Relaxed point defects in CaNi4B (P6/mmm)

Each is one defect in a periodic cell, named by the atoms that it adds and removes. Nearby atoms may have rearranged, and its site needn't be the most stable one. Unless it was free, the lattice is the bulk crystal's, which may come from another functional.

One interstitial H atom (B2Ca2HNi8), relaxed in PBEsol with the lattice free:
13
Lattice="2.591 4.3426 0 2.4653 -4.27 0 0 0 -6.7427" pbc="T T T"
Ni 2.687 -1.387 -6.681
Ni 2.446 1.32 -6.681
Ca 2.629 4.273 -6.677
H 3.862 2.138 -6.529
Ni 2.566 -0.033 -4.653
Ni 1.334 2.102 -4.653
Ni 3.862 2.138 -4.745
B 2.494 -1.499 -3.305
B 2.639 1.432 -3.305
Ca 2.629 4.273 -3.303
Ni 2.566 -0.033 -1.956
Ni 1.334 2.102 -1.956
Ni 3.862 2.138 -1.871
